Relaxed structures: amorphous Zr53Hf32Si15 oxynitride with 38% N

A learned potential made each cell by melting and quenching, and DFT then relaxed it at 0 K.

A cell of the glass, with its volume free (Hf12N24O40Si6Zr20), relaxed in r2SCAN+rVV10:
102
Lattice="10.9553 0 0 0 10.9553 0 0 0 10.9553" pbc="T T T"
Si 5.038 3.152 0.016
O 3.003 6.373 0.005
Hf 3.74 0.719 0.184
Zr 0.856 7.047 0.194
N 8.03 7.965 0.222
Hf 9.799 4.391 0.492
Zr 7.385 1.554 0.715
O 4.625 9.702 0.727
N 5.166 4.649 0.832
Zr 7.097 6.068 0.773
N 10.591 8.964 0.754
N 5.222 7.347 0.932
O 9.567 0.597 1.128
Si 4.169 5.988 1.12
N 5.247 1.986 1.264
N 10.38 6.164 1.427
Hf 6.621 9.048 1.382
Hf 1.185 10.036 1.517
O 8.007 4.257 1.582
N 10.886 3.193 1.667
Si 10.524 1.597 1.978
O 1.71 8.079 2.053
Zr 9.673 7.93 2.25
O 1.048 0.988 2.361
O 3.103 10.56 2.387
Zr 3.793 8.475 2.529
O 7.288 0.976 2.674
N 3.748 5.91 2.749
N 7.518 6.709 2.675
O 2.758 3.018 2.834
N 8.112 9.34 2.826
Hf 4.573 3.79 2.941
O 10.823 9.892 3.387
O 9.84 1.727 3.494
Zr 0.636 3.497 3.594
Zr 8.091 4.867 3.568
Hf 2.872 1.13 3.728
N 5.514 8.806 3.655
Si 6.48 1.733 3.89
Zr 8.987 10.818 3.921
N 6.625 3.472 4.042
O 1.116 5.297 4.243
O 10.327 7.62 4.227
N 4.816 1.68 4.254
Zr 7.418 8.024 4.423
N 2.908 8.325 4.378
N 9.788 4.116 4.687
Zr 2.909 6.148 4.673
O 4.15 4.437 4.923
O 1.532 2.265 4.958
Zr 0.998 8.917 4.981
O 7.515 1.135 5.056
O 8.288 6.249 5.137
O 2.212 10.773 5.179
Zr 10.399 6.059 5.47
Hf 4.539 8.859 5.535
O 8.603 9.508 5.541
Hf 8.872 2.605 5.764
Hf 5.276 3.166 6.023
N 10.074 0.984 6.114
N 1.228 7.153 6.088
O 6.263 7.953 6.135
Zr 1.14 1.06 6.537
N 3.873 7.003 6.453
O 7.135 3.109 6.854
O 0.358 9.718 6.895
O 4.935 10.325 6.955
N 4.056 1.957 7.172
Hf 9.377 10.362 7.227
Si 2.365 6.854 7.338
O 10.143 5.913 7.521
Zr 5.661 6.556 7.546
O 4.913 4.534 7.627
O 9.543 3.184 7.668
Si 3.982 0.411 7.849
O 7.555 6.198 7.778
O 1.374 2.64 7.912
N 2.102 5.246 7.879
O 2.39 10.918 7.91
O 7.8 0.627 8.126
Hf 3.259 3.493 8.349
Zr 0.276 4.38 8.292
O 2.505 8.023 8.502
O 8.335 9.002 8.582
Hf 7.908 2.564 8.692
Zr 6.353 9.983 8.769
Zr 8.899 6.929 8.968
N 5.56 8.066 8.965
Zr 1.182 9.66 9.087
O 10.363 10.675 9.101
O 10.784 7.896 9.43
N 4.58 10.93 9.402
O 6.389 2.84 10.033
O 0.265 5.079 10.126
N 3.611 2.724 10.184
O 8.363 5.388 10.173
Zr 4.016 8.245 10.252
O 8.897 2.588 10.453
Zr 9.139 9.775 10.547
O 1.807 0.235 10.791
O 2.078 8.856 10.75
N 7.17 10.622 10.864

A cell of the glass, with its volume free (Hf12N24O38Si5Zr20), relaxed in r2SCAN+rVV10:
99
Lattice="10.7502 0 0 0 10.7502 0 0 0 10.7502" pbc="T T T"
N 0.016 3.355 0.107
O 4.045 4.558 0.073
Zr 6.147 5.632 0.077
N 1.844 6.383 0.205
Si 4.687 9.059 0.235
O 10.295 0.832 0.327
O 10.418 8.931 0.328
Zr 8.808 7.495 0.377
Zr 8.62 2.759 0.474
O 7.048 1.323 0.647
N 2.354 1.512 0.666
Si 0.735 1.987 0.746
N 3.112 9.508 0.78
O 10.077 5.976 0.96
Hf 1.476 8.301 1.094
O 5.828 9.55 1.242
Zr 4.362 2.708 1.269
N 7.299 6.36 1.749
O 8.319 9.014 1.711
N 5.907 3.935 1.949
Zr 2.571 5.451 1.968
Zr 9.885 10.293 2.053
N 8.812 3.996 2.306
Zr 6.513 0.293 2.445
O 4.572 0.986 2.401
O 0.559 1.679 2.372
Si 10 5.263 2.439
Hf 2.558 0.168 2.532
Si 7.26 4.796 2.533
O 8.568 1.068 2.569
O 0.747 4.581 2.692
N 0.932 9.635 2.656
O 3.143 3.535 2.92
N 1.813 7.18 2.886
N 4.233 5.987 3.085
Zr 7.728 7.798 3.366
N 9.509 6.487 3.551
O 6.646 9.568 3.836
Hf 1.108 2.901 3.927
Zr 8.577 2.604 4.033
Hf 4.95 4.315 4.003
O 6.68 1.8 4.06
O 9.314 9.239 4.11
O 3.362 9.444 4.078
N 7.032 4.634 4.223
O 2.394 1.27 4.275
Hf 3.377 7.292 4.339
Zr 0.284 7.796 4.321
N 10.284 1.547 4.794
O 10.101 4.086 4.825
N 6.951 7.252 5.176
Zr 8.571 5.476 5.464
N 1.741 6.834 5.59
O 0.642 9.366 5.645
Si 3.817 9.795 5.623
O 4.635 2.958 5.667
Zr 9.783 10.563 5.713
O 4.264 5.601 5.756
Hf 6.487 9.312 5.833
N 5.023 0.168 5.898
N 1.687 3.322 5.907
O 4.492 8.314 5.967
Zr 6.398 1.777 6.107
Hf 3.117 1.716 6.182
N 8.249 2.956 6.238
O 7.768 0.033 6.301
O 9.7 7.032 6.255
Hf 2.374 5.172 6.517
Hf 10.402 2.833 6.602
O 2.677 10.315 6.661
Hf 5.835 6.546 6.903
N 7.581 5.606 7.336
O 10.39 0.999 7.418
Zr 1.301 8.969 7.546
O 6.69 8.261 7.591
O 9.913 9.2 7.776
Zr 8.646 7.465 7.952
N 6.173 2.396 8.104
O 9.981 4.108 8.129
N 3.019 1.95 8.193
Hf 7.884 3.692 8.239
O 2.756 7.868 8.313
N 2.078 4.986 8.507
O 5.053 5.48 8.594
Zr 4.396 3.28 8.867
O 1.261 10.285 9.076
Zr 9.794 0.038 9.183
O 8.533 1.816 9.257
O 9.975 6.816 9.312
Zr 3.27 6.38 9.5
O 7.995 10.018 9.523
Hf 6.54 0.775 9.567
O 4.9 10.025 9.604
Zr 3.087 0.497 9.731
Zr 0.33 5.092 9.763
O 7.413 7.022 9.838
N 4.745 1.832 10.231
N 7.557 4.196 10.266
O 4.78 7.437 10.673

A cell of the glass, with its volume free (Hf12N24O40Si6Zr20), relaxed in r2SCAN+rVV10:
102
Lattice="10.8569 0 0 0 10.8569 0 0 0 10.8569" pbc="T T T"
N 7.83 0.303 0.587
O 10.633 2.439 0.608
O 4.568 5.472 0.813
N 9.399 5.589 0.943
Si 1.187 1.594 1.063
Zr 2.593 4.669 1.138
Hf 9.037 9.612 1.077
N 5.086 2.766 1.22
O 2.526 9.063 1.172
Zr 0.296 6.921 1.3
O 5.702 9.485 1.281
Zr 4.495 7.593 1.446
Hf 7.07 1.98 1.571
Si 5.351 4.375 1.777
O 6.966 4.456 1.833
O 3.654 0.453 1.854
N 2.191 2.722 1.866
O 2.626 6.687 1.994
N 0.667 0.343 2.139
Hf 10.141 3.882 2.122
Si 4.98 10.459 2.337
Hf 7.971 6.178 2.431
O 6.187 7.031 2.351
O 9.164 7.864 2.355
O 0.834 5.177 2.564
N 8.67 2.419 2.765
O 0.666 8.272 2.897
N 5.926 0.819 3.037
Hf 3.867 2.273 3
O 4.235 9.193 3.122
Zr 2.04 9.91 3.112
N 4.454 4.295 3.223
O 8.748 10.244 3.285
Hf 10.128 0.931 3.614
O 9.117 5.021 3.567
O 0.065 2.864 3.942
Zr 1.931 6.587 4.006
O 3.991 6.878 4.18
Zr 9.826 8.594 4.299
Zr 7.054 0.393 4.741
O 3.019 2.563 4.807
N 0.161 10.267 4.827
Zr 8.649 3.521 4.863
O 2.195 8.45 4.904
N 3.214 10.761 4.94
O 0.077 6.919 4.993
Zr 4.768 5.214 5.159
Zr 4.302 8.648 5.201
O 6.291 9.455 5.222
N 6.77 4.2 5.295
O 2.392 5.08 5.253
O 8.408 7.274 5.255
N 8.816 1.453 5.369
Zr 1.278 3.361 5.561
N 5.908 1.491 6.025
Zr 3.855 1.404 6.272
N 10.102 4.265 6.27
Hf 1.67 9.998 6.262
N 1.232 1.297 6.492
Si 6.159 3.13 6.503
N 5.313 7.132 6.471
O 9.044 9.56 6.531
Zr 9.849 6.398 6.6
N 4.559 3.726 6.692
Zr 7.07 8.166 6.65
Hf 9.862 0.626 6.862
O 3.506 9.268 7.063
O 0.235 7.821 7.536
O 7.158 3.187 7.826
N 1.45 3.742 7.764
Si 10.571 3.942 7.927
O 8.532 7.397 8
O 6.146 9.043 8.249
O 0.524 10.383 8.172
O 3.424 1.697 8.314
N 10.134 2.338 8.439
Zr 3.472 4.213 8.393
N 3.165 6.176 8.396
Hf 4.272 7.895 8.373
Hf 1.395 1.735 8.516
O 8.677 0.077 8.567
N 10.225 5.445 8.667
Hf 9.673 9.085 8.726
Zr 1.27 6.734 9.028
Si 6.755 3.657 9.34
O 2.46 8.525 9.266
O 5.175 3.39 9.483
O 7.144 5.215 9.563
Zr 8.732 6.328 9.914
O 5.274 0.465 10.033
Zr 9.163 1.382 10.061
O 2.785 3.571 10.245
Zr 6.389 9.677 10.179
O 4.97 8.005 10.321
O 7.632 2.772 10.426
N 10.848 7.989 10.388
N 8.214 8.493 10.405
N 1.916 0.942 10.49
Hf 3.981 1.83 10.534
Zr 1.482 9.702 10.508
O 10.264 10.485 10.558
O 1.315 5.691 10.812

A cell of the glass, with its volume free (Hf12N24O38Si5Zr20), relaxed in r2SCAN+rVV10:
99
Lattice="10.7726 0 0 0 10.7726 0 0 0 10.7726" pbc="T T T"
N 3.375 1.147 0.044
O 9.759 2.17 0.085
O 7.78 5.319 0.177
N 5.264 3.408 0.442
O 10.264 8.099 0.564
Hf 1.071 1.699 0.661
O 7.286 8.565 0.806
Hf 1.144 9.27 1.133
N 2.004 3.551 1.22
O 7.38 1.108 1.278
N 10.185 5.124 1.376
Si 3.675 0.504 1.578
Si 8.515 4.987 1.628
Zr 4.063 7.975 1.664
O 4.689 9.948 1.716
O 5.076 6.131 1.774
O 9.953 10.363 1.907
Hf 8.847 8.561 1.991
N 2.057 0.23 2.098
Hf 6.035 2.793 2.224
O 8.022 3.519 2.226
N 2.137 7.866 2.328
O 0.011 2.198 2.425
O 4.637 1.332 2.65
N 7.949 6.311 2.601
Hf 8.925 1.281 2.682
Zr 0.764 4.176 2.705
O 7.96 9.925 3.4
Hf 5.93 10.234 3.466
O 5.371 4.2 3.581
Hf 6.057 6.263 3.648
N 5.364 8.207 3.606
O 7.038 1.569 3.753
O 2.124 5.408 3.811
N 9.848 7.832 3.774
Zr 1.262 0.869 3.927
Si 8.932 6.41 4.01
O 2.006 2.775 4.053
Zr 1.243 7.303 4.103
N 9.971 5.077 4.21
N 10.037 0.973 4.488
O 0.793 9.504 4.527
Zr 3.465 3.983 4.66
Zr 9.549 9.721 4.978
O 7.678 6.523 5.104
O 2.872 8.274 5.119
O 4.548 2.279 5.271
O 5.134 6.21 5.504
N 5.453 10.289 5.463
Si 9.645 4.296 5.648
O 2.149 0.526 5.738
Zr 6.649 2.145 5.696
Zr 4.698 8.255 5.858
N 8.425 3.186 6.017
O 8.166 0.652 6.111
O 0.841 7.11 6.263
O 8.313 8.809 6.275
Hf 3.991 0.805 6.511
Zr 10.062 1.644 6.498
N 0.238 3.63 6.451
O 3.177 4.463 6.542
Hf 1.621 9.226 6.502
O 9.21 5.492 6.78
O 6.032 3.729 6.968
N 10.588 10.267 6.993
Zr 7.022 10.184 7.211
Hf 7.955 7.121 7.302
Hf 4.791 5.302 7.384
O 3.428 9.788 7.44
O 5.893 1.165 7.472
Zr 0.481 5.472 7.481
O 3.76 7.144 7.459
N 6.245 8.368 7.843
Zr 7.912 3.953 8.027
O 3.469 1.575 8.302
O 9.336 1.995 8.449
O 6.802 5.676 8.384
O 1.457 8.625 8.482
N 9.474 7.381 8.664
Zr 10.191 9.377 8.853
N 9.754 4.491 9.076
N 8.171 10.11 9.116
N 4.104 5.198 9.339
Zr 3.016 7.278 9.278
O 7.039 2.66 9.366
Si 10.299 2.947 9.45
Zr 2.529 10.534 9.37
N 1.166 2.688 9.468
N 1.38 5.882 9.496
Zr 5.005 1.943 9.591
Hf 6.37 8.987 9.904
O 5.839 0.143 9.97
Zr 8.057 1.108 10.141
Zr 2.437 4.12 10.143
N 0.674 10.623 10.206
Zr 10.177 6.154 10.308
O 4.966 7.509 10.383
Zr 5.709 5.392 10.71
N 2.868 8.93 10.715

A cell of the glass, with its volume free (Hf12N24O40Si6Zr20), relaxed in r2SCAN+rVV10:
102
Lattice="11.0009 0 0 0 11.0009 0 0 0 11.0009" pbc="T T T"
Si 0.099 2.869 0.292
O 1.084 10.843 0.316
O 7.671 2.595 0.743
Zr 3.566 3.143 0.665
Zr 4.919 8.587 0.65
O 1.113 3.937 1.005
O 1.236 7.087 1.14
N 10.393 8.938 1.343
Zr 6.558 0.821 1.371
O 10.45 1.991 1.514
O 9.868 5.603 1.525
Hf 8.268 8.812 1.609
Zr 2.805 6.007 1.819
N 4.894 10.316 1.794
O 4.89 2.006 1.853
Hf 10.583 10.918 2.017
O 2.364 2.098 2.093
N 8.253 10.746 2.066
O 3.914 4.37 2.313
O 3.865 7.606 2.277
N 6.579 7.831 2.409
Hf 8.4 3.306 2.557
Hf 3.515 0.556 2.784
Zr 10.942 7.028 2.761
O 1.524 10.731 2.902
N 7.008 4.675 3.041
Zr 0.985 3.492 3.121
N 7.098 1.967 3.314
N 1.553 5.546 3.434
O 9.047 7.884 3.444
Zr 5.403 3.414 3.502
Zr 5.14 8.658 3.663
Zr 7.383 6.52 3.848
N 10.087 3.43 3.948
N 10.033 10.949 3.99
N 0.951 8.377 4.075
Hf 7.964 0.307 4.207
Si 1.774 9.859 4.319
O 4.306 1.603 4.404
N 3.467 9.973 4.361
O 6.145 10.337 4.454
O 1.6 2.385 4.754
O 10.411 6.346 4.843
Zr 9.961 9.046 5.006
N 6.028 7.391 5.054
O 4.476 4.061 5.191
Hf 10.777 1.274 5.533
Hf 4.738 0.047 5.748
O 8.659 1.465 5.736
Zr 1.358 6.98 5.672
N 0.983 10.55 5.671
Hf 9.998 4.59 5.759
O 7.947 4.992 5.842
N 8.252 9.753 5.864
Zr 3.136 2.877 5.996
O 10.991 3.008 6.643
O 10.742 8.207 6.71
Zr 6.735 8.442 6.705
O 4.797 9.378 6.908
O 3.539 1.153 6.968
O 2.292 8.288 6.96
N 0.74 5.735 7.149
O 6.093 0.673 7.21
Zr 8.191 0.277 7.435
Si 7.898 5.277 7.507
N 10.372 0.584 7.624
N 8.16 7.016 7.593
Zr 0.717 9.966 7.632
O 2.573 3.583 7.774
N 9.447 4.665 7.902
Zr 10.228 6.789 8.218
O 5.583 7.431 8.316
Hf 10.194 2.644 8.436
Zr 3.722 8.419 8.401
O 3.395 6.295 8.456
N 7.535 9.56 8.53
O 8.317 2.085 8.637
N 6.789 4.902 8.741
Hf 4.502 0.916 8.793
O 5.02 2.781 8.827
Hf 1.901 5.082 8.763
N 2.249 10.603 8.886
O 0.116 8.492 9.237
Hf 4.958 5.339 9.543
Zr 7.244 7.4 9.545
O 4.934 9.838 9.579
Si 6.585 10.175 9.779
N 0.677 2.089 9.914
Zr 6.847 2.908 9.862
O 0.315 5.806 9.944
Si 1.759 0.72 10.072
N 6.352 0.808 10.185
O 8.977 6.515 10.254
O 3.225 1.421 10.466
O 3.093 8.281 10.538
O 9.872 3.813 10.613
O 3.055 4.921 10.637
O 5.611 6.731 10.776
Si 10.03 5.457 10.921
Zr 1.062 8.765 10.944
O 5.396 3.935 10.994
N 6.983 9.045 10.991

A cell of the glass, with its volume free (Hf12N24O40Si6Zr20), relaxed in r2SCAN+rVV10:
102
Lattice="10.8038 0 0 0 10.8038 0 0 0 10.8038" pbc="T T T"
O 2.674 1.401 0.051
O 1.268 9.079 0.407
O 8.121 1.003 0.791
O 10.778 1.143 0.802
O 6.111 4.12 0.848
O 0.55 3.617 0.933
O 6.274 8.445 0.981
O 0.86 6.657 1.075
N 8.76 3.515 1.303
Zr 9.893 5.333 1.297
O 4.038 10.332 1.25
Zr 9.688 10.284 1.332
O 3.248 3.479 1.537
Zr 6.43 10.356 1.609
N 4.481 5.991 1.721
Zr 4.381 8.07 1.681
N 8.389 6.623 1.837
Si 1.076 8.142 1.766
O 5.864 1.611 1.949
Zr 3.697 1.392 1.996
Zr 6.686 5.329 2.41
Si 3.672 4.734 2.548
Hf 0.347 2.273 2.575
N 10.584 8.758 2.619
Zr 7.926 2.178 2.69
N 8.091 9.936 2.729
N 2.459 8.172 2.788
O 1.881 0.94 2.97
O 5.266 9.599 3.242
N 9.632 1.301 3.475
O 4.909 4.192 3.457
N 2.356 5.32 3.481
Hf 8.538 8.025 3.521
O 10.481 4.526 3.581
O 6.666 7.019 3.615
N 7.546 3.93 3.714
O 4.291 1.329 3.986
Si 2.663 6.925 3.954
O 1.501 2.98 4.248
Si 1.126 4.564 4.42
Hf 0.964 9.297 4.438
O 4.051 6.979 4.755
O 1.324 7.292 4.837
Zr 8.503 10.787 4.815
N 6.856 1.302 4.94
O 9.782 9.191 4.917
Zr 5.851 3.314 5.039
O 9.276 6.678 4.991
O 2.737 10.144 5.041
Zr 5.306 10.522 4.997
O 7.107 9.11 5.112
Hf 2.613 1.49 5.158
Hf 8.705 4.755 5.226
Hf 5.917 7.374 5.458
N 6.755 5.203 5.781
O 3.872 3.16 5.867
N 0.953 4.916 6.095
O 4.808 8.982 6.337
N 0.876 1.13 6.354
O 9.15 3.098 6.37
Zr 0.007 7.024 6.454
N 0.838 8.961 6.608
O 3.828 0.774 6.732
O 8.821 0.072 6.845
O 6.284 3.079 7.117
Zr 2.91 9.563 7.122
Zr 0.362 2.984 7.262
O 6.386 7.094 7.377
Hf 7.969 1.831 7.535
O 9.123 5.587 7.502
Hf 10.765 10.634 7.536
Hf 4.349 2.52 7.775
Hf 2.652 5.233 7.764
Zr 6.727 5.107 7.884
O 3.06 7.457 7.925
O 6.259 0.743 7.972
N 4.627 4.973 8.089
N 2.335 3.122 8.159
N 0.614 6.497 8.382
O 9.971 1.463 8.583
Zr 5.011 7.778 8.752
O 1.596 10.261 8.756
Si 10.114 5.452 8.864
N 4.246 9.907 8.852
Si 5.852 10.409 9.042
O 6.701 9.026 9.119
N 10.791 3.881 9.176
N 7.843 2.983 9.284
O 4.742 2.932 9.803
N 6.25 6.329 9.848
N 2.619 5.241 9.947
Zr 1.8 7.139 10.007
N 9.309 6.007 10.23
Hf 1.983 3.323 10.267
Zr 9.655 2.553 10.438
Zr 4.741 5.079 10.438
Hf 2.856 10.212 10.351
O 5.966 0.362 10.469
N 3.624 7.962 10.57
Zr 6.543 2.381 10.702
Zr 7.867 7.496 10.655
O 9.056 9.157 10.68
